Relaxed structures from a DFT study of these cases:
- Al on Zn's site near the interface of amorphous HfO2 on amorphous InGaZn4O7
- Al on Zn's site with added H near the interface of amorphous HfO2 on amorphous InGaZn4O7

They can include metastable forms and reference structures, such as a clean host or a free molecule. Learned potentials proposed many of the starting structures, and made any amorphous part.

A periodic cell (AlGa11HHf40In11O157Zn43, charge +2), relaxed in r2SCAN:
264
Lattice="11 0 0 0 11 0 0 0 26.5684" pbc="T T T"
O 4.415 8.616 0.089
O 2.962 6.474 0.633
O 10.968 7.124 0.604
In 1.488 2.547 0.823
O 6.807 8.979 0.891
O 9.737 9.498 0.951
Zn 0.162 10.808 1.029
Zn 7.336 7.112 1.106
O 6.18 5.551 1.322
Zn 2.84 8.388 1.316
Zn 5.886 1.821 1.43
O 1.322 4.501 1.481
O 1.85 9.968 1.516
O 5.184 10.994 1.512
In 8 10.547 1.557
Zn 4.402 5.975 1.916
O 10.852 1.599 2.003
Zn 3.333 0.067 2.118
Zn 10.192 7.942 2.226
O 7.773 1.472 2.293
Zn 5.562 9.199 2.438
O 2.621 1.862 2.465
O 5.37 3.268 2.599
Ga 9.288 2.365 2.749
O 8.883 4.13 2.704
Zn 6.912 4.367 2.697
O 8.439 7.241 2.802
O 4.283 7.834 2.75
Zn 1.48 5.189 3.226
O 7.08 9.972 3.577
Zn 0.97 1.816 3.679
In 3.71 3.21 3.744
O 3.438 5.477 3.652
O 0.108 6.449 3.792
O 3.994 10.543 3.979
In 9.024 5.685 4.146
O 10.273 9.101 4.061
Zn 5.781 0.214 4.385
O 1.694 3.497 4.447
Ga 3.748 7.191 4.41
Zn 8.168 8.607 4.354
O 9.923 1.856 4.491
O 7.046 4.9 4.636
O 2.222 8.311 4.653
Zn 10.113 10.921 4.708
Ga 0.447 7.893 4.887
O 5.002 2.053 5.043
O 1.262 0.301 5.079
Ga 2.731 10.045 5.147
Zn 6.307 3.38 5.473
O 8.232 7.219 5.702
O 4.991 7.421 5.714
Zn 0.873 4.536 5.874
O 9.919 4.91 5.947
Zn 9.453 2.988 6.085
Zn 6.456 6.176 6.055
O 9.015 10.571 6.259
O 6.008 10.816 6.38
Ga 1.193 1.317 6.635
O 2.015 5.885 6.607
O 0.168 7.863 6.745
Zn 4.661 1.26 6.769
O 7.681 2.429 6.764
Zn 5.247 8.992 6.844
O 5.337 4.579 6.913
O 3.307 9.699 6.882
Ga 7.631 0.518 6.986
O 0.308 2.864 6.969
In 9.375 6.559 7.345
O 2.85 1.299 7.432
Zn 10.133 9.558 7.44
Zn 3.637 5.231 7.464
O 0.5 0.011 7.828
Al 1.468 7.034 7.879
O 7.694 5.478 8.063
In 6.566 3.649 8.426
O 6.162 8.255 8.419
Ga 2.598 10.52 8.412
O 5.245 1.999 8.505
Zn 0.689 3.882 8.681
O 0.074 5.872 8.678
O 7.633 0.244 8.791
O 3.119 6.848 8.799
O 9.35 8.39 8.806
O 1.477 8.764 8.945
O 2.604 4.109 8.957
Zn 3.341 2.343 9.211
Ga 0.264 0.941 9.467
In 6.765 6.467 9.644
H 2.091 8.365 9.583
O 4.105 10.184 9.603
Zn 5.66 0.521 9.662
Zn 4.538 8.261 9.683
O 10.697 2.625 9.763
O 2.05 0.727 9.865
In 7.615 9.36 9.86
O 5.334 4.944 10.038
O 7.362 3.165 10.417
Ga 10.376 5.971 10.447
O 10.053 10.956 10.377
Zn 8.191 1.369 10.461
In 3.293 5.489 10.476
In 10.791 9.011 10.502
O 8.539 6.146 10.827
O 6.24 8.032 10.942
O 4.073 2.122 11.042
O 6.841 0.035 11.138
O 0.545 7.195 11.104
Zn 5.579 3.366 11.385
O 3.751 7.344 11.512
Zn 8.478 4.299 11.613
O 10.517 4.568 11.639
O 8.904 8.951 11.564
In 3.316 10.994 11.554
Zn 10.76 2.628 11.754
O 1.512 9.837 11.899
O 2.4 4.696 12.188
Zn 2.07 8.02 12.204
O 9.062 1.652 12.303
Zn 9.357 10.716 12.328
Zn 2.749 2.675 12.422
Zn 8.291 7.405 12.555
Ga 5.179 7.995 12.611
O 4.729 9.788 12.609
O 1.013 1.837 12.944
Zn 6.383 10.819 13.009
Zn 0.583 5.448 13.092
O 5.132 4 13.19
O 3.712 0.956 13.45
O 6.547 6.989 13.395
O 8.196 4.126 13.515
O 1.463 7.104 13.748
Zn 1.033 10.864 13.711
O 6.559 1.64 13.84
Zn 3.483 4.958 13.835
O 9.587 6.655 13.832
Ga 8.286 2.31 13.926
O 10.209 9.958 13.888
Zn 6.489 5.071 13.965
Zn 10.77 8.103 14.343
O 7.184 9.567 14.281
O 2.911 3.139 14.432
O 10.919 4.257 14.59
O 4.516 8.11 14.602
Zn 4.063 10.263 14.596
Hf 4.801 2.211 14.721
O 2.199 9.686 14.848
Hf 1.077 2.654 15.009
O 9.38 1.531 15.188
Hf 9.271 5.251 15.314
Hf 2.598 7.688 15.428
Hf 8.767 10.274 15.416
O 3.055 5.721 15.527
Hf 6.527 7.823 15.53
O 1 0.799 15.581
O 7.261 5.872 15.595
O 4.754 0.646 16.014
O 5.052 3.751 16.058
O 0.661 7.885 16.133
O 8.483 8.303 16.113
O 8.183 3.718 16.168
O 7.551 0.451 16.529
O 10.281 9.941 16.659
O 1.783 3.279 16.812
Hf 1.34 10.242 16.881
O 5.39 6.578 16.999
O 5.865 9.099 16.978
O 9.806 5.981 17.083
Hf 8.741 2.059 17.228
Hf 3.341 4.6 17.214
O 2.941 8.768 17.155
Hf 6.599 4.703 17.368
Hf 10.157 7.96 17.507
Hf 5.853 0.059 17.67
O 1.945 0.674 18.088
O 10.23 3.481 18.06
Hf 4.489 7.912 18.194
O 10.163 0.992 18.29
O 7.25 2.869 18.316
O 2.98 6.242 18.363
Hf 0.89 2.273 18.524
O 4.898 4.278 18.518
O 0.45 9.283 18.648
O 7.69 5.804 18.714
O 8.787 8.649 18.92
O 7.493 0.287 18.999
O 4.741 9.873 18.973
O 5.099 1.49 19.202
O 2.319 3.809 19.187
Hf 9.572 5.096 19.175
O 0.202 6.706 19.225
Hf 9.338 10.597 19.586
O 5.632 7.401 19.836
Hf 4.193 3.234 20.107
Hf 1.806 5.663 20.105
Hf 7.207 1.996 20.312
Hf 7.667 7.673 20.288
O 8.642 3.629 20.387
Hf 1.11 8.833 20.442
O 0.614 2 20.521
O 2.411 10.344 20.624
Hf 4.377 10.981 20.567
O 2.715 7.547 20.673
O 8.973 1.123 20.847
O 10.929 4.653 20.767
O 8.962 6.378 20.939
O 5.903 3.419 21.113
O 10.864 10.356 21.053
O 3.348 1.685 21.183
O 3.532 4.949 21.224
O 8.343 9.509 21.284
O 6.173 0.526 21.438
Hf 9.992 2.744 21.588
Hf 4.697 7.366 21.684
Hf 1.587 0.777 21.87
O 4.741 9.432 21.873
O 10.957 7.944 22.059
O 6.728 7.956 22.158
O 1.391 5.893 22.343
Hf 10.194 5.888 22.477
O 7.863 2.539 22.678
O 5.731 5.876 22.661
Hf 6.634 10.012 22.683
O 1.679 3.14 22.894
Hf 9.932 9.863 22.884
O 10.829 1.129 22.98
Hf 6.527 4.064 22.982
O 1.527 9.702 23.019
Hf 2.888 4.579 23.149
O 10.29 3.934 23.239
O 3.583 7.359 23.377
O 8.273 5.48 23.451
Hf 1.543 7.67 23.472
O 4.605 3.461 23.623
O 8.3 10.878 23.552
O 2.427 0.937 23.778
O 8.868 8.253 23.796
Hf 7.129 7.077 24.106
O 5.722 0.608 24.25
Hf 0.491 2.469 24.509
O 10.968 6.718 24.524
O 6.093 8.902 24.486
Hf 7.761 1.5 24.634
O 2.452 5.69 24.824
O 10.748 9.714 24.816
Hf 4.071 1.866 24.861
Zn 9.117 4.15 24.927
O 7.165 3.566 24.977
Hf 1.834 10.423 25.006
O 9.531 2.099 25.149
O 5.62 6.115 25.266
O 2.127 8.406 25.304
Hf 3.931 7.152 25.44
O 2.377 2.946 25.523
Hf 9.861 8.097 25.674
O 3.657 0.026 25.802
O 10.972 4.114 25.774
O 8.204 6.993 25.928
Hf 5.573 10.193 26.03
O 0.837 0.902 26.056
O 7.294 0.391 26.302
Zn 5.907 4.398 26.267
O 5.068 2.627 26.407
Hf 1.09 5.662 26.392

A periodic cell (AlGa11HHf40In11O157Zn43, charge +2), relaxed in r2SCAN:
264
Lattice="11 0 0 0 11 0 0 0 26.5684" pbc="T T T"
O 4.425 8.623 0.126
O 10.976 7.108 0.575
O 2.972 6.49 0.661
In 1.51 2.502 0.86
O 6.848 8.988 0.862
O 9.768 9.495 0.907
Zn 7.361 7.106 1.087
Zn 0.219 10.775 1.067
O 6.209 5.545 1.309
Zn 5.913 1.802 1.417
Zn 2.869 8.388 1.372
O 1.344 4.472 1.501
In 8.045 10.549 1.535
O 5.175 10.983 1.566
O 1.871 9.949 1.654
Zn 4.438 5.979 1.904
O 10.886 1.578 2.033
Zn 3.352 0.05 2.245
Zn 10.205 7.925 2.184
O 7.809 1.449 2.32
Zn 5.623 9.171 2.413
O 2.642 1.859 2.529
O 5.414 3.259 2.589
O 8.915 4.124 2.69
Zn 6.949 4.373 2.686
Ga 9.32 2.36 2.756
O 8.459 7.229 2.784
O 4.355 7.824 2.773
Zn 1.523 5.185 3.238
O 3.494 5.468 3.637
O 7.105 9.951 3.572
Zn 0.993 1.867 3.736
O 0.13 6.457 3.734
In 3.763 3.224 3.753
O 10.279 9.12 3.995
In 9.077 5.679 4.136
O 4.001 10.55 4.13
Zn 5.825 0.217 4.349
Zn 8.22 8.593 4.33
Ga 3.801 7.166 4.42
O 9.966 1.877 4.503
O 1.76 3.542 4.505
O 2.242 8.279 4.529
O 7.107 4.908 4.635
Zn 10.134 10.929 4.689
Ga 0.45 7.911 4.813
O 5.087 2.037 5.012
O 1.238 0.266 5.086
Ga 2.675 9.982 5.175
Zn 6.384 3.369 5.441
O 8.333 7.229 5.705
O 5.076 7.405 5.718
Zn 1 4.651 5.95
O 10.028 4.928 5.918
Zn 9.542 3.024 6.095
Zn 6.546 6.118 6.123
O 9.029 10.563 6.233
O 6.056 10.809 6.38
O 2.195 6.104 6.491
Ga 1.206 1.275 6.651
Zn 4.721 1.298 6.739
O 0.3 7.973 6.685
Zn 5.669 8.932 6.69
O 7.741 2.45 6.756
O 5.317 4.506 6.856
O 2.89 9.285 6.936
Ga 7.691 0.55 6.985
O 0.41 2.869 6.959
O 2.912 1.064 7.338
Zn 3.671 5.258 7.447
In 9.464 6.543 7.365
Al 2.046 7.666 7.446
Zn 10.166 9.544 7.399
O 0.485 0.011 7.858
O 7.604 5.537 7.962
In 6.554 3.667 8.408
O 6.33 8.311 8.382
Ga 2.585 10.482 8.444
O 5.222 2.015 8.488
Zn 0.625 3.847 8.711
O 10.7 5.551 8.741
O 3.334 6.989 8.692
O 7.664 0.286 8.787
O 9.389 8.386 8.777
O 2.586 4.139 8.892
O 1.525 8.795 9.032
Zn 3.336 2.368 9.209
Ga 0.26 0.898 9.512
O 4.131 10.208 9.549
In 6.767 6.464 9.639
Zn 4.612 8.309 9.562
Zn 5.664 0.549 9.655
H 2.059 8.297 9.671
O 2.072 0.772 9.846
O 10.658 2.563 9.8
In 7.64 9.377 9.842
O 5.297 4.956 9.993
O 7.329 3.179 10.404
In 3.249 5.55 10.41
O 10.065 10.881 10.398
Zn 8.185 1.395 10.457
Ga 10.294 5.882 10.479
In 10.758 8.917 10.468
O 8.457 6.122 10.888
O 6.157 8.038 10.883
O 4.074 2.12 11.031
O 6.84 0.028 11.117
O 0.526 7.107 11.075
Zn 5.541 3.408 11.365
In 3.308 10.989 11.544
O 3.682 7.305 11.55
O 8.87 8.902 11.552
Zn 8.414 4.275 11.662
O 10.443 4.529 11.726
Zn 10.73 2.608 11.781
O 1.507 9.835 11.89
O 2.376 4.685 12.128
Zn 2.018 8.015 12.222
O 9.03 1.627 12.301
Zn 9.35 10.682 12.301
Zn 2.732 2.679 12.397
Zn 8.256 7.383 12.582
Ga 5.134 7.979 12.57
O 4.71 9.777 12.584
O 1.007 1.827 12.946
Zn 6.361 10.806 12.985
Zn 0.562 5.442 13.094
O 5.114 4.007 13.177
O 3.695 0.945 13.443
O 6.491 6.984 13.385
O 8.161 4.11 13.562
Zn 1.018 10.857 13.699
O 6.532 1.623 13.826
Zn 3.453 4.975 13.78
O 1.42 7.098 13.767
Ga 8.257 2.29 13.924
O 9.552 6.657 13.864
O 10.188 9.954 13.872
Zn 6.455 5.064 13.998
O 7.163 9.558 14.261
O 2.901 3.15 14.408
Zn 10.741 8.105 14.357
O 10.908 4.264 14.62
O 4.484 8.137 14.616
Zn 4.043 10.253 14.592
Hf 4.781 2.208 14.707
O 2.172 9.682 14.853
Hf 1.072 2.659 15
O 9.352 1.529 15.189
Hf 9.263 5.252 15.346
Hf 2.573 7.69 15.444
Hf 8.734 10.292 15.388
O 3.056 5.724 15.493
Hf 6.49 7.829 15.519
O 0.982 0.806 15.571
O 7.251 5.884 15.603
O 4.728 0.654 16.013
O 5.056 3.753 16.041
O 8.451 8.322 16.113
O 8.178 3.732 16.207
O 0.637 7.901 16.152
O 7.516 0.463 16.507
O 10.249 9.963 16.621
O 1.785 3.282 16.803
Hf 1.311 10.259 16.876
O 5.367 6.578 16.998
O 5.835 9.104 16.963
O 9.803 6.005 17.121
Hf 8.717 2.05 17.241
Hf 3.345 4.599 17.183
O 2.907 8.774 17.178
Hf 6.588 4.707 17.379
Hf 10.102 8.004 17.488
Hf 5.837 0.064 17.66
O 1.936 0.689 18.073
O 10.225 3.494 18.071
Hf 4.468 7.912 18.198
O 10.161 1.007 18.282
O 7.236 2.875 18.334
O 2.966 6.234 18.328
Hf 0.888 2.289 18.522
O 4.883 4.266 18.51
O 0.344 9.366 18.647
O 7.673 5.8 18.731
O 8.74 8.661 18.913
O 7.51 0.31 18.971
O 4.753 9.864 18.972
O 5.083 1.482 19.197
O 2.317 3.805 19.188
Hf 9.554 5.096 19.19
O 0.259 6.815 19.3
Hf 9.357 10.595 19.57
O 5.63 7.402 19.832
Hf 4.183 3.222 20.103
Hf 1.827 5.669 20.095
Hf 7.206 1.985 20.314
Hf 7.655 7.68 20.298
O 8.64 3.631 20.393
Hf 1.073 8.776 20.39
O 0.624 1.996 20.524
O 2.743 7.561 20.624
O 2.393 10.312 20.559
Hf 4.354 10.964 20.555
O 10.939 4.661 20.749
O 8.98 1.115 20.843
O 8.974 6.393 20.933
O 5.895 3.406 21.112
O 10.873 10.341 21.054
O 3.33 1.665 21.183
O 3.557 4.979 21.194
O 8.344 9.512 21.284
O 6.164 0.511 21.421
Hf 10.003 2.733 21.584
Hf 4.687 7.373 21.672
Hf 1.581 0.717 21.841
O 4.709 9.437 21.889
O 10.949 7.974 22.069
O 6.709 7.975 22.162
O 1.401 5.934 22.323
Hf 10.214 5.886 22.467
O 7.859 2.525 22.674
O 5.734 5.877 22.651
Hf 6.597 10.03 22.705
Hf 9.887 9.863 22.853
O 10.842 1.141 22.961
O 1.728 3.246 22.965
Hf 6.542 4.066 22.969
O 1.63 9.715 22.994
Hf 2.951 4.67 23.148
O 10.299 3.934 23.222
O 8.274 5.482 23.433
O 3.564 7.289 23.365
Hf 1.533 7.703 23.471
O 4.625 3.478 23.636
O 8.281 10.874 23.566
O 2.384 0.991 23.776
O 8.842 8.26 23.793
Hf 7.118 7.07 24.095
O 5.722 0.593 24.237
Hf 0.535 2.472 24.5
O 10.968 6.711 24.498
O 6.052 8.889 24.501
Hf 7.769 1.515 24.638
O 10.787 9.666 24.743
Hf 4.066 1.884 24.855
Zn 9.139 4.148 24.915
O 2.47 5.68 24.871
O 7.185 3.576 24.969
Hf 1.847 10.435 24.977
O 9.549 2.09 25.126
O 5.61 6.117 25.264
O 2.157 8.424 25.296
Hf 3.928 7.169 25.456
O 2.394 2.914 25.59
Hf 9.868 8.082 25.644
O 3.662 0.025 25.782
O 10.984 4.104 25.767
O 8.214 6.972 25.909
Hf 5.568 10.196 26.035
O 0.842 0.864 26.07
O 7.266 0.431 26.326
Zn 5.917 4.396 26.254
O 5.096 2.614 26.394
Hf 1.107 5.628 26.415

A periodic cell (AlGa11HHf40In11O157Zn43), relaxed in r2SCAN:
264
Lattice="11 0 0 0 11 0 0 0 26.5684" pbc="T T T"
O 4.43 8.639 0.098
O 2.99 6.491 0.648
O 10.982 7.13 0.578
In 1.487 2.541 0.857
O 6.827 8.996 0.879
O 9.763 9.507 0.918
Zn 7.382 7.133 1.12
Zn 0.188 10.81 1.057
O 6.221 5.566 1.309
Zn 5.914 1.836 1.435
Zn 2.893 8.399 1.377
O 5.205 0.013 1.497
O 1.333 4.507 1.496
O 1.902 9.993 1.47
In 8.03 10.549 1.562
Zn 4.449 5.989 1.927
O 10.881 1.599 2.032
Zn 3.361 0.094 2.143
Zn 10.236 7.947 2.229
O 7.81 1.478 2.299
O 2.645 1.887 2.497
Zn 5.599 9.205 2.456
O 5.396 3.3 2.575
O 8.922 4.14 2.702
Zn 6.95 4.392 2.705
Ga 9.318 2.373 2.786
O 8.471 7.277 2.792
O 4.326 7.835 2.771
Zn 1.513 5.201 3.248
O 3.488 5.488 3.641
O 7.115 9.976 3.563
Zn 1.006 1.875 3.733
O 0.155 6.505 3.713
In 3.758 3.242 3.766
O 10.349 9.136 4.006
O 4.046 10.547 3.967
In 9.069 5.726 4.141
Zn 5.835 0.238 4.371
Zn 8.256 8.691 4.442
O 9.981 1.869 4.517
O 1.752 3.56 4.482
Ga 3.782 7.182 4.454
O 7.099 4.904 4.637
O 2.271 8.344 4.589
Zn 10.198 10.932 4.735
Ga 0.497 7.908 4.867
O 5.05 2.04 5.007
O 1.322 0.321 5.084
Ga 2.788 10.056 5.151
Zn 6.38 3.357 5.451
O 8.341 7.219 5.682
O 5.109 7.428 5.676
O 10.033 4.947 5.882
Zn 1.015 4.658 5.975
Zn 9.553 3.053 6.12
Zn 6.524 6.151 6.108
O 8.954 10.417 6.137
O 6.063 10.865 6.362
O 2.21 6.088 6.528
Ga 1.208 1.339 6.66
O 7.766 2.431 6.727
O 0.234 7.875 6.699
Zn 4.688 1.288 6.755
O 5.28 4.43 6.818
Zn 5.39 9.02 6.757
Ga 7.721 0.518 6.949
O 3.397 9.616 6.852
O 0.417 2.946 6.95
O 2.872 1.19 7.424
Zn 3.678 5.21 7.441
In 9.42 6.516 7.371
Zn 10.201 9.513 7.367
O 0.247 0.168 7.729
O 7.46 5.586 7.908
Al 1.804 7.344 7.868
In 6.54 3.664 8.396
O 6.369 8.381 8.353
Ga 2.666 10.426 8.434
O 5.246 2.001 8.495
O 3.501 6.94 8.744
O 7.751 0.282 8.76
Zn 0.573 3.888 8.752
O 10.131 5.18 8.815
O 9.429 8.331 8.752
O 1.579 8.926 8.82
O 2.547 4.095 8.879
H 1.073 6.375 8.93
Zn 3.299 2.325 9.187
Zn 4.631 8.378 9.421
Ga 0.243 0.862 9.457
Zn 5.733 0.539 9.625
In 6.673 6.452 9.632
O 4.198 10.254 9.582
O 2.041 0.686 9.828
O 10.67 2.516 9.831
In 7.717 9.345 9.794
O 5.254 4.893 9.98
In 10.983 8.87 10.305
Zn 8.221 1.383 10.43
O 7.306 3.137 10.397
In 3.187 5.527 10.376
O 10.131 10.774 10.372
Ga 10.161 5.863 10.488
O 8.314 6.104 10.942
O 5.987 7.99 10.852
O 4.032 2.086 11.023
O 6.88 10.981 11.086
O 0.355 7.059 11.219
Zn 5.502 3.378 11.332
O 8.873 8.844 11.502
In 3.308 10.96 11.519
Zn 8.336 4.246 11.666
Zn 10.729 2.601 11.781
O 10.336 4.504 11.753
O 1.561 9.746 11.901
O 2.23 4.593 12.036
O 3.66 6.872 12.052
Zn 2.03 7.928 12.213
Zn 9.391 10.589 12.22
O 9.045 1.562 12.28
Zn 2.698 2.667 12.365
Zn 8.25 7.38 12.574
Ga 5.119 7.924 12.563
O 4.679 9.719 12.585
Zn 6.352 10.756 12.932
O 0.992 1.795 12.965
Zn 0.501 5.456 13.044
O 5.105 4.008 13.144
O 3.681 0.921 13.448
O 6.486 7.004 13.43
O 8.135 4.077 13.589
Zn 3.435 5.12 13.57
Zn 1.02 10.85 13.688
O 6.508 1.592 13.773
O 1.371 7.092 13.808
Ga 8.24 2.245 13.862
O 9.513 6.657 13.895
O 10.187 9.956 13.866
Zn 6.434 5.059 14.005
Zn 10.725 8.107 14.331
O 7.141 9.568 14.271
O 2.921 3.204 14.36
O 10.911 4.261 14.633
Zn 4.047 10.252 14.599
Hf 4.773 2.227 14.655
O 4.48 8.204 14.728
O 2.153 9.707 14.877
Hf 1.114 2.686 14.973
O 9.299 1.514 15.176
Hf 9.262 5.242 15.347
O 3.105 5.744 15.414
Hf 2.56 7.698 15.445
Hf 8.719 10.316 15.357
Hf 6.477 7.833 15.524
O 0.965 0.851 15.598
O 7.246 5.884 15.616
O 4.732 0.69 16.014
O 5.098 3.761 16.016
O 8.439 8.343 16.115
O 8.188 3.747 16.247
O 0.624 7.947 16.169
O 7.502 0.464 16.515
O 10.22 10.001 16.617
O 1.834 3.3 16.795
Hf 1.286 10.274 16.863
O 5.362 6.57 17.016
O 5.844 9.105 16.998
Hf 3.385 4.623 17.095
O 9.804 6.024 17.124
Hf 8.71 2.044 17.231
O 2.88 8.78 17.204
Hf 6.596 4.712 17.379
Hf 10.065 8.036 17.457
Hf 5.825 0.072 17.651
O 1.937 0.686 18.082
O 10.249 3.51 18.065
Hf 4.454 7.926 18.196
O 10.158 1.029 18.288
O 7.238 2.871 18.342
O 2.956 6.218 18.285
Hf 0.908 2.3 18.508
O 4.878 4.262 18.487
O 7.679 5.811 18.746
O 0.296 9.397 18.652
O 8.726 8.67 18.912
O 7.511 0.311 18.976
O 4.734 9.876 18.975
O 5.081 1.486 19.201
O 2.314 3.791 19.215
Hf 9.565 5.099 19.18
O 0.292 6.846 19.327
Hf 9.366 10.601 19.566
O 5.634 7.411 19.825
Hf 4.185 3.224 20.081
Hf 1.851 5.671 20.066
Hf 7.213 1.988 20.313
Hf 7.659 7.672 20.286
O 8.652 3.639 20.383
Hf 1.067 8.762 20.365
O 0.633 1.991 20.517
O 2.773 7.571 20.578
O 2.397 10.301 20.573
Hf 4.357 10.968 20.56
O 10.952 4.668 20.735
O 8.99 1.122 20.841
O 8.994 6.401 20.927
O 5.897 3.412 21.104
O 10.884 10.339 21.057
O 3.334 1.665 21.189
O 3.578 5.002 21.18
O 8.355 9.515 21.287
O 6.172 0.514 21.419
Hf 10.018 2.739 21.57
Hf 4.695 7.378 21.661
Hf 1.585 0.712 21.842
O 4.725 9.439 21.89
O 10.962 7.988 22.07
O 6.722 7.971 22.152
O 1.416 5.954 22.309
Hf 10.235 5.894 22.454
O 5.738 5.881 22.643
O 7.867 2.538 22.661
Hf 6.624 10.029 22.692
Hf 9.905 9.871 22.859
O 10.848 1.158 22.951
O 1.75 3.271 22.963
Hf 6.551 4.073 22.961
O 1.629 9.733 23.027
Hf 2.972 4.694 23.134
O 10.316 3.946 23.206
O 8.289 5.496 23.425
O 3.571 7.302 23.355
Hf 1.54 7.716 23.476
O 8.298 10.894 23.548
O 4.637 3.489 23.628
O 2.366 1.008 23.793
O 8.851 8.277 23.796
Hf 7.133 7.081 24.097
O 5.742 0.613 24.235
Hf 0.559 2.481 24.489
O 10.973 6.728 24.499
O 6.082 8.901 24.486
Hf 7.779 1.52 24.637
O 10.784 9.688 24.763
Hf 4.075 1.901 24.856
Zn 9.159 4.155 24.898
O 2.474 5.692 24.856
O 7.2 3.591 24.961
Hf 1.854 10.445 25.019
O 9.563 2.112 25.106
O 5.62 6.125 25.253
O 2.157 8.421 25.299
Hf 3.937 7.176 25.452
O 2.414 2.928 25.597
Hf 9.87 8.102 25.663
O 3.683 0.042 25.764
O 0.006 4.119 25.756
O 8.213 6.994 25.915
Hf 5.594 10.21 26.032
O 0.833 0.901 26.061
O 7.325 0.404 26.299
Zn 5.943 4.415 26.261
O 5.127 2.626 26.38
Hf 1.115 5.658 26.412
